Relaxed structures: 6H SiC(0001)B on P63mc GaN(10-10)

4 cells of SiC(0001)B on 2 of GaN(10-10), with [2-1-10] along [1-21-3]; the film is strained by +3.5% and −2.7% in the plane and +0.0% along its normal. The learned potential PET-MAD placed the film on the substrate, for up to three pairs of terminations. DFT then relaxed up to 6 Å on each side of the interface, with the rest of the substrate held and the rest of the film rigid, and the same atoms of each slab alone.

The interface (36 C, 28 Ga, 28 N and 36 Si atoms), relaxed in r2SCAN+rVV10:
128
Lattice="3.1824 5.1828 0 -3.1824 5.1828 0 0 0 53.76" pbc="T T F"
N 0 3.224 6.816
N 0 8.407 6.816
Ga -0.001 5.015 7.08
Ga -0.001 10.198 7.08
Ga -1.59 2.605 7.621
Ga 1.593 2.605 7.621
N -1.592 5.841 7.695
N 1.591 5.841 7.695
N -1.59 3.223 9.541
N 1.592 3.223 9.541
Ga -1.592 5.163 9.595
Ga 1.59 5.163 9.595
Ga 0.001 2.606 10.449
Ga 0.001 7.788 10.449
N -0.002 0.646 10.459
N -0.002 5.829 10.459
Ga 0 0 12.298
N 0 3.23 12.298
Ga 0 5.183 12.298
N 0 8.413 12.298
Ga -1.591 2.591 13.216
Ga 1.591 2.591 13.216
N -1.591 5.822 13.216
N 1.591 5.822 13.216
N -1.591 3.23 15.054
N 1.591 3.23 15.054
Ga -1.591 5.183 15.054
Ga 1.591 5.183 15.054
N 0 0.639 15.972
Ga 0 2.591 15.972
N 0 5.822 15.972
Ga 0 7.774 15.972
Ga 0 0 17.81
N 0 3.23 17.81
Ga 0 5.183 17.81
N 0 8.413 17.81
Ga -1.591 2.591 18.728
Ga 1.591 2.591 18.728
N -1.591 5.822 18.728
N 1.591 5.822 18.728
Ga -1.591 5.18 20.544
Ga 1.592 5.177 20.545
N -1.591 3.228 20.577
N 1.592 3.223 20.6
N 0.005 0.637 21.421
N -0.003 5.82 21.421
Ga -0.016 2.579 21.51
Ga 0.017 7.761 21.51
Ga 0.054 5.189 23.244
Ga 3.131 5.189 23.244
N -0.062 3.247 23.39
N 0.065 8.429 23.391
N -1.59 5.939 23.979
N 1.592 5.765 24.115
Ga 1.592 2.77 24.185
Ga 1.593 7.629 24.401
Si -1.589 5.792 25.636
C -1.588 7.663 26.436
C -3.045 5.154 26.645
C -0.133 5.153 26.645
C 1.593 7.722 26.572
Si 1.593 4.327 26.987
Si -0.043 1.732 27.235
Si 0.048 6.914 27.236
Si -1.589 4.196 27.385
C 1.594 4.342 28.998
C 0.011 1.758 29.111
C -0.007 6.941 29.112
C -1.589 4.307 29.205
Si 0.026 3.506 29.744
Si -1.589 6.09 29.743
Si 1.594 6.087 29.712
Si -0.02 8.689 29.744
C 0.003 3.528 31.628
C -1.589 6.119 31.628
C 1.594 6.119 31.628
C 0.003 8.71 31.628
Si 0.002 1.77 32.25
Si -1.589 4.361 32.25
Si 1.593 4.361 32.25
Si 0.002 6.952 32.25
C 0.001 1.754 34.138
C -1.59 4.346 34.138
C 1.593 4.346 34.138
C 0.001 6.937 34.138
Si -1.59 2.59 34.762
Si -3.182 5.181 34.762
Si 0.001 5.181 34.762
Si -1.59 7.773 34.762
C 0.001 5.17 36.648
C -1.59 7.762 36.648
C 1.592 7.762 36.648
C 0.001 10.353 36.648
Si 0 3.413 37.277
Si -1.591 6.005 37.277
Si 1.592 6.005 37.277
Si 0 8.596 37.277
C -0.001 3.394 39.169
C -1.592 5.985 39.169
C 1.59 5.985 39.169
C -0.001 8.577 39.169
Si -0.001 5.152 39.793
Si -1.592 7.743 39.793
Si 1.59 7.743 39.793
Si -0.001 10.334 39.793
C 0 5.167 41.679
C -1.591 7.758 41.679
C 1.592 7.758 41.679
C 0 10.35 41.679
Si 0.001 1.74 42.304
Si -1.591 4.331 42.304
Si 1.592 4.331 42.304
Si 0.001 6.922 42.304
C 0 1.763 44.2
C -1.593 4.361 44.207
C 1.596 4.361 44.206
C 0.001 6.943 44.186
Si 0.002 3.527 44.736
Si -1.566 6.131 44.847
Si 1.568 6.131 44.845
Si 0.001 8.671 44.847
C 0 3.548 46.737
C -1.623 6.14 46.711
C 1.628 6.14 46.707
C 0 8.754 46.706
Si 0.001 1.732 46.946
Si -1.636 4.408 46.962
Si 1.635 4.409 46.965

The strained slab of 6H SiC(0001)B alone (36 C and 36 Si atoms), relaxed in r2SCAN+rVV10:
72
Lattice="3.1824 5.1828 0 -3.1824 5.1828 0 0 0 34.56" pbc="T T F"
Si 0.005 8.604 6.665
C -1.472 7.775 7.543
C 1.482 7.775 7.543
C 0.005 5.104 7.638
C 0.005 10.245 7.554
Si 0.005 1.722 7.919
Si -1.495 4.345 8.236
Si 1.505 4.345 8.236
Si 0.005 6.763 8.256
C 0.005 1.755 9.944
C -1.6 4.33 10.107
C 1.61 4.33 10.107
C 0.005 6.928 10.115
Si 0.005 3.492 10.681
Si -1.601 6.099 10.683
Si 1.611 6.099 10.683
Si 0.005 8.682 10.711
C 0.005 3.525 12.587
C -1.586 6.116 12.587
C 1.596 6.116 12.587
C 0.005 8.707 12.587
Si 0.005 1.767 13.209
Si -1.587 4.358 13.209
Si 1.596 4.358 13.209
Si 0.005 6.949 13.209
C 0.004 1.751 15.096
C -1.587 4.343 15.096
C 1.595 4.343 15.096
C 0.004 6.934 15.096
Si -1.588 2.587 15.721
Si -3.179 5.178 15.721
Si 0.003 5.178 15.721
Si -1.588 7.77 15.721
C 0.003 5.167 17.607
C -1.588 7.759 17.607
C 1.594 7.759 17.607
C 0.003 10.35 17.607
Si 0.003 3.41 18.236
Si -1.588 6.002 18.236
Si 1.594 6.002 18.236
Si 0.003 8.593 18.236
C 0.001 3.391 20.128
C -1.59 5.982 20.128
C 1.593 5.982 20.128
C 0.001 8.574 20.128
Si 0.002 5.149 20.751
Si -1.589 7.74 20.751
Si 1.593 7.74 20.751
Si 0.002 10.331 20.751
C 0.003 5.164 22.638
C -1.588 7.755 22.638
C 1.594 7.755 22.638
C 0.003 10.347 22.638
Si 0.003 1.737 23.263
Si -1.588 4.328 23.263
Si 1.594 4.328 23.263
Si 0.003 6.919 23.263
C 0.003 6.94 25.145
C 0.003 1.76 25.159
C -1.591 4.358 25.165
C 1.598 4.358 25.165
Si 0.005 3.524 25.694
Si -1.563 6.128 25.805
Si 1.571 6.128 25.804
Si 0.004 8.668 25.805
C 0.003 3.545 27.695
C -1.621 6.137 27.67
C 1.631 6.137 27.666
C 0.003 8.751 27.665
Si 0.004 1.729 27.905
Si -1.634 4.405 27.921
Si 1.637 4.406 27.923

The interface (36 C, 28 Ga, 28 N and 36 Si atoms), relaxed in r2SCAN+rVV10:
128
Lattice="3.1824 5.1828 0 -3.1824 5.1828 0 0 0 53.76" pbc="T T F"
N 0 3.224 6.802
N 0 8.407 6.802
Ga -0.001 5.015 7.066
Ga -0.001 10.198 7.066
Ga -1.59 2.605 7.607
Ga 1.593 2.605 7.607
N -1.592 5.841 7.681
N 1.591 5.841 7.681
N -1.59 3.223 9.527
N 1.592 3.223 9.527
Ga -1.592 5.163 9.581
Ga 1.59 5.163 9.581
N -0.002 0.646 10.445
Ga 0.001 2.606 10.435
N -0.002 5.829 10.445
Ga 0.001 7.788 10.435
Ga 0 0 12.283
N 0 3.23 12.283
Ga 0 5.183 12.283
N 0 8.413 12.283
Ga -1.591 2.591 13.202
Ga 1.591 2.591 13.202
N -1.591 5.822 13.202
N 1.591 5.822 13.202
N -1.591 3.23 15.04
N 1.591 3.23 15.04
Ga -1.591 5.183 15.04
Ga 1.591 5.183 15.04
N 0 0.639 15.958
Ga 0 2.591 15.958
N 0 5.822 15.958
Ga 0 7.774 15.958
Ga 0 0 17.796
N 0 3.23 17.796
Ga 0 5.183 17.796
N 0 8.413 17.796
Ga -1.591 2.591 18.714
Ga 1.591 2.591 18.714
N -1.591 5.822 18.714
N 1.591 5.822 18.714
Ga -1.591 5.189 20.53
Ga 1.592 5.171 20.535
N -1.591 3.235 20.561
N 1.592 3.221 20.578
N -0.006 0.641 21.411
N 0.007 5.824 21.411
Ga -0.013 2.586 21.494
Ga 0.015 7.768 21.494
Ga -3.103 5.203 23.235
Ga -0.077 5.203 23.236
N -0.03 3.245 23.366
N 0.033 8.428 23.367
N 1.593 5.807 24.049
N -1.59 5.865 24.103
Ga -1.59 7.717 24.168
Ga -1.59 2.693 24.41
Si 1.594 5.097 25.583
C 1.594 3.212 26.376
C -1.588 3.086 26.508
C -0.122 0.484 26.634
C 0.128 5.667 26.634
Si -1.588 6.504 26.932
Si -0.044 3.914 27.2
Si 0.05 9.097 27.2
Si 1.594 6.622 27.378
C -1.589 6.494 28.959
C -0.001 3.878 29.086
C 0.006 9.06 29.085
C 1.594 6.51 29.19
Si 0.021 0.474 29.687
Si 1.594 3.042 29.686
Si -1.588 3.076 29.747
Si -0.015 5.657 29.687
C 0.003 0.501 31.588
C -1.588 3.092 31.588
C 1.594 3.092 31.588
C 0.003 5.683 31.588
Si 0.003 2.256 32.213
Si -1.589 4.848 32.213
Si 1.594 4.848 32.213
Si 0.002 7.439 32.213
C 0.003 2.267 34.099
C -1.589 4.859 34.099
C 1.594 4.859 34.099
C 0.002 7.45 34.099
Si 0.002 4.024 34.728
Si -1.589 6.616 34.728
Si 1.593 6.616 34.728
Si 0.002 9.207 34.728
C 0.001 4.044 36.62
C -1.591 6.635 36.62
C 1.592 6.635 36.62
C 0.001 9.226 36.62
Si 0.001 2.286 37.243
Si -1.59 4.877 37.243
Si 1.592 4.877 37.243
Si 0.001 7.469 37.243
C 0.002 2.271 39.13
C -1.589 4.862 39.13
C 1.593 4.862 39.13
C 0.002 7.454 39.13
Si 0.002 0.515 39.755
Si -1.589 3.107 39.755
Si 1.593 3.107 39.755
Si 0.002 5.698 39.755
C 0.002 0.502 41.64
C -1.589 3.093 41.64
C 1.594 3.093 41.64
C 0.002 5.685 41.64
Si 0.003 3.928 42.271
Si -1.589 6.519 42.271
Si 1.594 6.519 42.271
Si 0.003 9.111 42.271
C -0.001 3.907 44.174
C -1.59 6.492 44.176
C 1.593 6.498 44.154
C 0.003 9.091 44.174
Si 1.593 3.074 44.714
Si 0.009 0.479 44.809
Si -1.591 3.079 44.799
Si -0.006 5.661 44.807
C -0.039 0.526 46.689
C -1.591 3.084 46.69
C 1.592 3.114 46.723
C 0.045 5.71 46.684
Si -0.035 2.259 46.972
Si 1.592 4.925 46.961
Si 0.035 7.442 46.974

The strained slab of 6H SiC(0001)B alone (36 C and 36 Si atoms), relaxed in r2SCAN+rVV10:
72
Lattice="3.1824 5.1828 0 -3.1824 5.1828 0 0 0 34.56" pbc="T T F"
Si 0.005 7.423 6.641
C -1.699 3.067 7.522
C 1.71 3.067 7.522
C 0.005 5.783 7.531
C 0.005 0.551 7.61
Si 0.005 3.941 7.906
Si -1.68 6.495 8.218
Si 1.691 6.495 8.218
Si 0.005 9.261 8.239
C 0.005 3.915 9.928
C -1.577 6.511 10.094
C 1.587 6.511 10.094
C 0.005 9.098 10.102
Si 0.005 0.498 10.688
Si -1.579 3.09 10.657
Si 1.589 3.09 10.657
Si 0.005 5.664 10.655
C 0.005 0.521 12.556
C -1.586 3.113 12.556
C 1.597 3.113 12.556
C 0.005 5.704 12.556
Si 0.005 2.277 13.18
Si -1.586 4.869 13.18
Si 1.596 4.869 13.18
Si 0.005 7.46 13.18
C 0.005 2.288 15.066
C -1.586 4.88 15.066
C 1.596 4.88 15.066
C 0.005 7.471 15.066
Si 0.004 4.045 15.695
Si -1.587 6.637 15.695
Si 1.596 6.637 15.695
Si 0.004 9.228 15.695
C 0.003 4.064 17.587
C -1.588 6.656 17.587
C 1.594 6.656 17.587
C 0.003 9.247 17.587
Si 0.003 2.307 18.211
Si -1.588 4.898 18.211
Si 1.594 4.898 18.211
Si 0.003 7.49 18.211
C 0.004 2.292 20.097
C -1.587 4.883 20.097
C 1.596 4.883 20.097
C 0.005 7.474 20.097
Si 0.005 0.536 20.722
Si -1.587 3.127 20.722
Si 1.596 3.127 20.722
Si 0.005 5.719 20.722
C 0.005 0.523 22.607
C -1.586 3.114 22.607
C 1.596 3.114 22.607
C 0.005 5.706 22.607
Si 0.005 3.949 23.238
Si -1.586 6.54 23.238
Si 1.596 6.54 23.238
Si 0.005 9.132 23.238
C 0.002 3.928 25.142
C -1.587 6.513 25.143
C 1.595 6.519 25.122
C 0.006 9.112 25.141
Si 1.595 3.095 25.681
Si 0.011 0.5 25.776
Si -1.588 3.1 25.766
Si -0.003 5.682 25.774
C -0.037 0.547 27.656
C -1.589 3.104 27.657
C 1.594 3.135 27.69
C 0.047 5.731 27.652
Si -0.032 2.28 27.939
Si 1.595 4.946 27.928
Si 0.037 7.463 27.941

The interface (36 C, 28 Ga, 28 N and 36 Si atoms), relaxed in r2SCAN+rVV10:
128
Lattice="3.1824 5.1828 0 -3.1824 5.1828 0 0 0 56" pbc="T T F"
N 0 3.224 7.446
N 0 8.407 7.446
Ga -0.001 5.015 7.71
Ga -0.001 10.198 7.71
Ga -1.59 2.605 8.251
Ga 1.593 2.605 8.251
N -1.592 5.841 8.325
N 1.591 5.841 8.325
N -1.59 3.223 10.171
N 1.592 3.223 10.171
Ga -1.592 5.163 10.225
Ga 1.59 5.163 10.225
N -0.002 0.646 11.089
Ga 0.001 2.606 11.079
N -0.002 5.829 11.089
Ga 0.001 7.788 11.079
Ga 0 0 12.928
N 0 3.23 12.928
Ga 0 5.183 12.928
N 0 8.413 12.928
Ga -1.591 2.591 13.846
Ga 1.591 2.591 13.846
N -1.591 5.822 13.846
N 1.591 5.822 13.846
N -1.591 3.23 15.683
N 1.591 3.23 15.683
Ga -1.591 5.183 15.683
Ga 1.591 5.183 15.683
N 0 0.639 16.602
Ga 0 2.591 16.602
N 0 5.822 16.602
Ga 0 7.774 16.602
Ga 0 0 18.439
N 0 3.23 18.439
Ga 0 5.183 18.439
N 0 8.413 18.439
Ga -1.591 2.591 19.358
Ga 1.591 2.591 19.358
N -1.591 5.822 19.358
N 1.591 5.822 19.358
N -1.568 3.238 21.177
N 1.61 3.239 21.165
Ga -1.617 5.186 21.209
Ga 1.588 5.188 21.206
Ga 0.031 2.58 22.067
N -0.019 5.841 22.1
Ga 0.018 7.798 22.074
N -0.028 0.634 22.205
N 0.123 3.23 23.859
Ga -0.048 5.174 23.91
N 0.068 8.451 23.875
Ga 3.134 5.193 24.114
Ga -1.485 2.67 24.759
Ga -1.473 7.777 24.826
N -1.585 5.764 25.002
N 1.365 5.923 24.983
C 0.743 5.863 26.471
C -1.163 3.264 26.617
C -1.145 8.357 26.695
Si -1.044 5.11 26.753
Si 0.396 2.441 27.335
Si 2.124 4.979 27.302
Si 0.488 7.608 27.266
C -1.105 5.107 28.978
C 0.479 7.638 29.133
C 0.448 2.474 29.173
C 2.076 5.039 29.154
Si -1.131 3.345 29.699
Si -2.686 5.886 29.721
Si 0.465 5.883 29.716
Si -1.114 8.466 29.754
C -1.119 3.29 31.604
C -2.697 5.862 31.612
C 0.474 5.862 31.61
C -1.113 8.455 31.627
Si 0.477 4.11 32.235
Si -1.114 6.701 32.235
Si 2.068 6.701 32.235
Si 0.477 9.293 32.235
C 0.477 4.099 34.121
C -1.114 6.69 34.121
C 2.068 6.69 34.121
C 0.477 9.282 34.121
Si 0.477 2.342 34.75
Si -1.114 4.933 34.75
Si 2.068 4.933 34.75
Si 0.477 7.525 34.75
C 0.475 2.323 36.642
C -1.116 4.914 36.642
C 2.067 4.914 36.642
C 0.475 7.505 36.642
Si 0.476 4.08 37.266
Si -1.116 6.672 37.266
Si 2.067 6.672 37.266
Si 0.476 9.263 37.266
C 0.477 4.096 39.152
C -1.114 6.687 39.152
C 2.068 6.687 39.152
C 0.477 9.278 39.152
Si -1.114 3.26 39.777
Si -2.705 5.851 39.777
Si 0.477 5.851 39.777
Si -1.114 8.442 39.777
C -1.114 3.273 41.662
C -2.705 5.864 41.662
C 0.477 5.865 41.662
C -1.114 8.456 41.662
Si 0.477 2.438 42.293
Si -1.114 5.03 42.293
Si 2.068 5.03 42.293
Si 0.477 7.621 42.293
C 0.477 2.441 44.203
C -1.132 5.062 44.202
C 2.085 5.063 44.201
C 0.477 7.641 44.168
Si -1.123 3.29 44.752
Si 0.476 5.886 44.752
Si -1.107 8.473 44.751
Si -2.706 5.888 44.942
C -1.099 3.274 46.628
C 0.476 5.827 46.62
C -1.132 8.458 46.627
Si 0.476 4.078 46.877
C -2.707 5.856 47.101
Si 0.477 9.118 47.446
Si -0.919 6.799 47.466
Si 1.872 6.798 47.468
C 0.478 7.575 48.567

The strained slab of 6H SiC(0001)B alone (36 C and 36 Si atoms), relaxed in r2SCAN+rVV10:
72
Lattice="3.1824 5.1828 0 -3.1824 5.1828 0 0 0 35.84" pbc="T T F"
C 0.477 5.916 6.943
C -1.141 3.239 6.987
C -1.087 8.422 6.988
Si 0.477 2.637 7.494
Si -0.866 4.915 7.499
Si 1.821 4.916 7.498
Si 0.477 7.625 7.522
C 0.476 2.449 9.396
C -1.13 5.069 9.386
C 2.083 5.07 9.386
C 0.476 7.659 9.444
Si -1.131 3.293 9.998
Si -2.706 5.888 9.998
Si 0.476 5.913 9.998
Si -1.099 8.475 9.998
C -1.109 3.278 11.896
C -2.706 5.864 11.891
C 0.476 5.861 11.895
C -1.121 8.461 11.896
Si 0.476 4.108 12.511
Si -1.115 6.7 12.511
Si 2.067 6.7 12.511
Si 0.476 9.291 12.511
C 0.476 4.097 14.397
C -1.115 6.689 14.397
C 2.067 6.689 14.397
C 0.476 9.28 14.397
Si 0.476 2.34 15.026
Si -1.116 4.932 15.026
Si 2.067 4.932 15.026
Si 0.476 7.523 15.026
C 0.474 2.321 16.918
C -1.117 4.912 16.918
C 2.065 4.912 16.918
C 0.474 7.504 16.918
Si 0.474 4.079 17.542
Si -1.117 6.67 17.542
Si 2.066 6.67 17.542
Si 0.474 9.261 17.542
C 0.476 4.094 19.428
C -1.116 6.685 19.428
C 2.067 6.685 19.428
C 0.476 9.277 19.428
Si -1.115 3.258 20.053
Si -2.707 5.849 20.053
Si 0.476 5.849 20.053
Si -1.115 8.441 20.053
C -1.115 3.272 21.938
C -2.707 5.863 21.938
C 0.476 5.863 21.938
C -1.115 8.454 21.938
Si 0.476 2.437 22.569
Si -1.115 5.028 22.569
Si 2.067 5.028 22.569
Si 0.476 7.62 22.569
C 0.476 7.64 24.444
C 0.476 2.439 24.479
C -1.133 5.06 24.478
C 2.084 5.061 24.477
Si -1.124 3.288 25.028
Si 0.475 5.885 25.028
Si -1.108 8.471 25.027
Si -2.708 5.886 25.218
C -1.101 3.273 26.904
C 0.475 5.826 26.896
C -1.133 8.456 26.903
Si 0.475 4.076 27.153
C -2.708 5.854 27.377
Si -0.92 6.797 27.742
Si 1.871 6.797 27.744
Si 0.475 9.117 27.722
C 0.477 7.573 28.843
